Relaxed structures: Pbcn MgTe2O5(110) on P63mc InN(11-20)

1 cell of MgTe2O5(110) on 2 of InN(11-20), with [001] along [0001]; the film is strained by −3.6% and −4.3% in the plane and +3.3% along its normal. The learned potential PET-MAD placed the film on the substrate, for up to three pairs of terminations. DFT then relaxed up to 6 Å on each side of the interface, with the rest of the substrate held and the rest of the film rigid, and the same atoms of each slab alone.

The interface (52 In, 16 Mg, 52 N, 80 O and 32 Te atoms), relaxed in r2SCAN+rVV10:
232
Lattice="5.723 0 0 0 12.2644 0 0 0 60.48" pbc="T T F"
N 0.712 1.997 6.684
N 3.573 4.13 6.687
N 0.712 8.13 6.684
N 3.573 10.263 6.687
In 2.737 2.245 6.934
In 5.599 3.882 6.937
In 2.737 8.377 6.934
In 5.599 10.014 6.937
In 0.01 0.993 8.437
In 2.872 5.137 8.439
In 0.01 7.125 8.437
In 2.872 11.269 8.439
N 3.57 1.031 8.482
N 0.709 5.1 8.482
N 3.57 7.163 8.482
N 0.709 11.232 8.482
N 0.695 2.032 10.238
N 3.556 4.099 10.239
N 0.695 8.164 10.238
N 3.556 10.231 10.239
In 2.865 2.053 10.276
In 0.003 4.077 10.276
In 2.865 8.185 10.276
In 0.003 10.209 10.276
In 0.011 1.022 12.017
N 3.566 1.022 12.017
N 0.705 5.11 12.017
In 2.872 5.11 12.017
In 0.011 7.154 12.017
N 3.566 7.154 12.017
N 0.705 11.242 12.017
In 2.872 11.242 12.017
N 0.705 2.044 13.788
In 2.872 2.044 13.788
In 0.011 4.088 13.788
N 3.566 4.088 13.788
N 0.705 8.176 13.788
In 2.872 8.176 13.788
In 0.011 10.22 13.788
N 3.566 10.22 13.788
In 0.011 1.022 15.558
N 3.566 1.022 15.558
N 0.705 5.11 15.558
In 2.872 5.11 15.558
In 0.011 7.154 15.558
N 3.566 7.154 15.558
N 0.705 11.242 15.558
In 2.872 11.242 15.558
N 0.705 2.044 17.328
In 2.872 2.044 17.328
In 0.011 4.088 17.328
N 3.566 4.088 17.328
N 0.705 8.176 17.328
In 2.872 8.176 17.328
In 0.011 10.22 17.328
N 3.566 10.22 17.328
In 0.011 1.022 19.098
N 3.566 1.022 19.098
N 0.705 5.11 19.098
In 2.872 5.11 19.098
In 0.011 7.154 19.098
N 3.566 7.154 19.098
N 0.705 11.242 19.098
In 2.872 11.242 19.098
N 0.705 2.044 20.868
In 2.872 2.044 20.868
In 0.011 4.088 20.868
N 3.566 4.088 20.868
N 0.705 8.176 20.868
In 2.872 8.176 20.868
In 0.011 10.22 20.868
N 3.566 10.22 20.868
In 0.011 1.022 22.639
N 3.566 1.022 22.639
N 0.705 5.11 22.639
In 2.872 5.11 22.639
In 0.011 7.154 22.639
N 3.566 7.154 22.639
N 0.705 11.242 22.639
In 2.872 11.242 22.639
In 2.887 8.228 24.34
In 2.842 2.043 24.388
N 3.544 4.073 24.361
In 5.701 4.051 24.384
N 0.723 8.171 24.431
N 3.604 10.257 24.394
N 0.668 1.999 24.47
In 0.049 10.23 24.466
N 3.633 7.138 26.027
In 2.817 5.157 26.081
N 3.533 1.095 26.176
N 0.655 5.056 26.189
In 0.055 7.118 26.225
In 2.939 11.307 26.168
In 5.691 0.957 26.283
N 0.776 11.209 26.303
In 2.978 8.347 27.613
In 5.553 3.925 27.81
N 3.44 4.165 27.788
N 3.776 10.282 27.824
In 2.686 2.174 27.852
N 0.846 8.059 28
N 0.567 1.947 28.131
In 0.142 10.075 28.081
O 3.631 0.933 29.326
O 3.125 7.097 29.383
Mg 3.329 5.01 29.682
Mg 3.284 11.122 29.659
O 1.841 9.739 29.773
O 4.78 3.556 29.923
Te 5.088 1.775 30.275
Te 1.617 7.944 30.255
O 5.056 10.658 30.43
O 1.627 4.466 30.484
O 3.794 5.506 31.595
O 2.85 11.608 31.572
O 3.803 1.959 31.887
O 2.904 8.183 31.851
Te 2.122 0.958 32.141
Te 4.562 7.109 32.13
Te 1.822 4.497 32.333
Te 4.868 10.63 32.301
O 0.413 3.146 32.609
O 0.569 9.314 32.569
O 0.8 5.999 32.767
O 0.139 12.133 32.769
O 2.316 0.715 33.97
Te 4.708 3.447 33.965
O 4.357 6.889 33.962
Te 1.98 9.598 33.974
O 5.068 1.848 34.795
O 1.603 7.986 34.769
Mg 0.5 0.277 34.909
Mg 0.443 6.412 34.9
O 0.081 4.445 35.121
O 0.867 10.58 35.128
O 2.938 3.1 35.459
O 3.727 9.231 35.458
Mg 3.322 1.147 35.669
Mg 3.343 7.277 35.668
O 4.505 11.871 35.847
O 2.156 5.741 35.853
O 1.567 0.692 36.638
Te 1.83 4.082 36.601
O 5.098 6.821 36.637
Te 4.829 10.216 36.604
O 3.794 1.536 37.767
O 2.872 7.677 37.763
O 3.218 4.397 38.011
O 3.437 10.534 38.008
Te 4.72 3.093 38.28
Te 1.936 9.225 38.28
Te 1.86 0.554 38.465
Te 4.802 6.683 38.465
O 0.586 5.386 38.735
O 0.355 11.514 38.732
O 0.932 2.109 38.978
O 0.011 8.237 38.978
O 4.428 2.96 40.107
Te 1.97 5.704 40.148
O 2.235 9.094 40.109
Te 4.694 11.835 40.144
O 1.645 4.046 40.897
O 5.019 10.179 40.896
Mg 0.462 2.508 41.078
Mg 0.48 8.642 41.08
O 0.081 0.554 41.284
O 0.867 6.689 41.291
O 3.727 5.34 41.621
O 2.938 11.473 41.622
Mg 3.343 3.386 41.831
Mg 3.322 9.52 41.832
O 2.156 1.85 42.016
O 4.505 7.98 42.01
Te 1.83 0.19 42.763
O 5.098 2.93 42.8
Te 4.829 6.325 42.766
O 1.567 9.065 42.8
O 2.872 3.785 43.926
O 3.794 9.909 43.93
O 3.218 0.506 44.174
O 3.437 6.643 44.17
Te 1.936 5.334 44.443
Te 4.72 11.466 44.443
Te 4.802 2.792 44.627
Te 1.86 8.927 44.628
O 0.586 1.494 44.898
O 0.355 7.623 44.895
O 0.011 4.345 45.141
O 0.932 10.482 45.141
Te 1.97 1.813 46.311
O 2.235 5.203 46.272
Te 4.694 7.944 46.306
O 4.428 11.333 46.27
O 1.645 0.155 47.059
O 5.019 6.287 47.059
Mg 0.48 4.75 47.242
Mg 0.462 10.881 47.24
O 0.081 8.927 47.446
O 0.867 2.797 47.454
O 3.727 1.448 47.784
O 2.938 7.582 47.784
Mg 3.322 5.628 47.994
Mg 3.343 11.759 47.993
O 4.465 4.051 48.093
O 2.197 10.183 48.093
Te 4.826 2.453 48.938
Te 1.832 8.584 48.935
O 1.53 5.105 49.004
O 5.135 11.232 49.006
O 3.718 6.023 50.03
O 2.952 12.158 50.027
O 3.401 2.742 50.3
O 3.249 8.87 50.307
Te 1.957 1.414 50.555
Te 4.701 7.552 50.555
Te 1.923 5.019 50.834
Te 4.739 11.15 50.835
O 0.249 3.815 51.236
O 0.699 9.957 51.238
O 5.581 0.49 51.335
O 1.073 6.619 51.335
O 2.26 1.294 52.371
O 4.402 7.435 52.372
Te 4.923 3.94 52.908
Te 1.737 10.075 52.915
Mg 0.537 0.838 53.199
Mg 0.4 6.97 53.198
O 5.41 2.414 53.8
O 0.308 5.147 53.785
O 1.25 8.545 53.802
O 0.623 11.279 53.787

The strained slab of Pbcn MgTe2O5(110) alone (16 Mg, 80 O and 32 Te atoms), relaxed in r2SCAN+rVV10:
128
Lattice="5.723 0 0 0 12.2644 0 0 0 38.4" pbc="T T F"
O 3.522 0.757 6.88
O 4.094 3.476 6.867
O 3.14 6.889 6.88
O 2.568 9.609 6.867
Mg 3.245 5.061 7.449
Mg 3.417 11.193 7.45
Te 4.607 1.966 7.753
Te 2.055 8.099 7.754
O 1.534 4.594 8.3
O 5.129 10.727 8.303
O 3.952 5.419 9.308
O 2.708 11.55 9.308
O 3.565 2.076 9.414
O 3.099 8.21 9.413
Te 1.884 0.88 9.82
Te 4.777 7.013 9.82
Te 1.83 4.491 10.109
Te 4.832 10.624 10.111
O 0.407 3.163 10.368
O 0.529 9.296 10.374
O 0.842 6.012 10.62
O 0.099 12.144 10.622
O 2.284 0.799 11.643
O 4.378 6.928 11.642
Te 4.705 3.445 11.724
Te 1.957 9.579 11.729
O 5.067 1.854 12.564
O 1.595 7.986 12.565
Mg 0.506 0.287 12.672
Mg 0.434 6.419 12.671
O 0.08 4.449 12.868
O 0.865 10.584 12.876
O 2.937 3.104 13.206
O 3.726 9.235 13.206
Mg 3.32 1.15 13.416
Mg 3.341 7.281 13.415
O 2.154 5.745 13.601
O 4.504 11.875 13.595
Te 1.829 4.085 14.348
O 1.566 0.696 14.385
O 5.097 6.825 14.385
Te 4.827 10.22 14.351
O 3.793 1.54 15.515
O 2.87 7.681 15.511
O 3.217 4.401 15.758
O 3.435 10.538 15.755
Te 4.719 3.096 16.027
Te 1.935 9.229 16.028
Te 1.859 0.557 16.212
Te 4.8 6.687 16.212
O 0.585 5.389 16.482
O 0.354 11.518 16.479
O 0.931 2.112 16.725
O 0.009 8.24 16.725
O 4.426 2.963 17.854
Te 1.969 5.708 17.896
O 2.234 9.098 17.857
Te 4.693 11.839 17.891
O 1.643 4.05 18.644
O 5.018 10.182 18.644
Mg 0.46 2.511 18.825
Mg 0.478 8.645 18.827
O 0.08 0.557 19.031
O 0.865 6.692 19.038
O 3.726 5.343 19.368
O 2.937 11.477 19.369
Mg 3.341 3.389 19.578
Mg 3.32 9.523 19.579
O 2.154 1.853 19.763
O 4.504 7.983 19.757
Te 1.829 0.194 20.511
O 5.097 2.933 20.547
Te 4.827 6.329 20.514
O 1.566 9.069 20.548
O 2.87 3.789 21.673
O 3.793 9.913 21.677
O 3.217 0.509 21.921
O 3.435 6.647 21.918
Te 1.935 5.338 22.19
Te 4.719 11.47 22.19
Te 4.8 2.796 22.375
Te 1.859 8.93 22.375
O 0.585 1.498 22.645
O 0.354 7.627 22.642
O 0.009 4.349 22.888
O 0.931 10.485 22.888
O 2.234 5.207 24.019
O 4.426 11.336 24.017
Te 1.969 1.816 24.058
Te 4.693 7.948 24.054
O 1.643 0.159 24.807
O 5.018 6.291 24.806
Mg 0.478 4.754 24.99
Mg 0.46 10.884 24.988
O 0.865 2.801 25.201
O 0.08 8.93 25.194
O 3.726 1.452 25.531
O 2.937 7.586 25.532
Mg 3.32 5.632 25.742
Mg 3.341 11.762 25.741
O 4.464 4.054 25.84
O 2.196 10.186 25.841
Te 4.825 2.456 26.686
Te 1.831 8.587 26.682
O 1.529 5.109 26.752
O 5.133 11.236 26.753
O 3.717 6.027 27.777
O 2.95 12.162 27.774
O 3.4 2.745 28.048
O 3.248 8.874 28.054
Te 1.956 1.417 28.303
Te 4.7 7.556 28.303
Te 1.922 5.022 28.582
Te 4.738 11.153 28.583
O 0.247 3.819 28.983
O 0.697 9.96 28.986
O 5.58 0.494 29.082
O 1.072 6.622 29.082
O 2.259 1.298 30.118
O 4.401 7.439 30.119
Te 4.922 3.943 30.655
Te 1.736 10.079 30.663
Mg 0.535 0.841 30.946
Mg 0.398 6.973 30.945
O 5.409 2.417 31.548
O 0.306 5.151 31.532
O 1.249 8.549 31.549
O 0.622 11.283 31.535
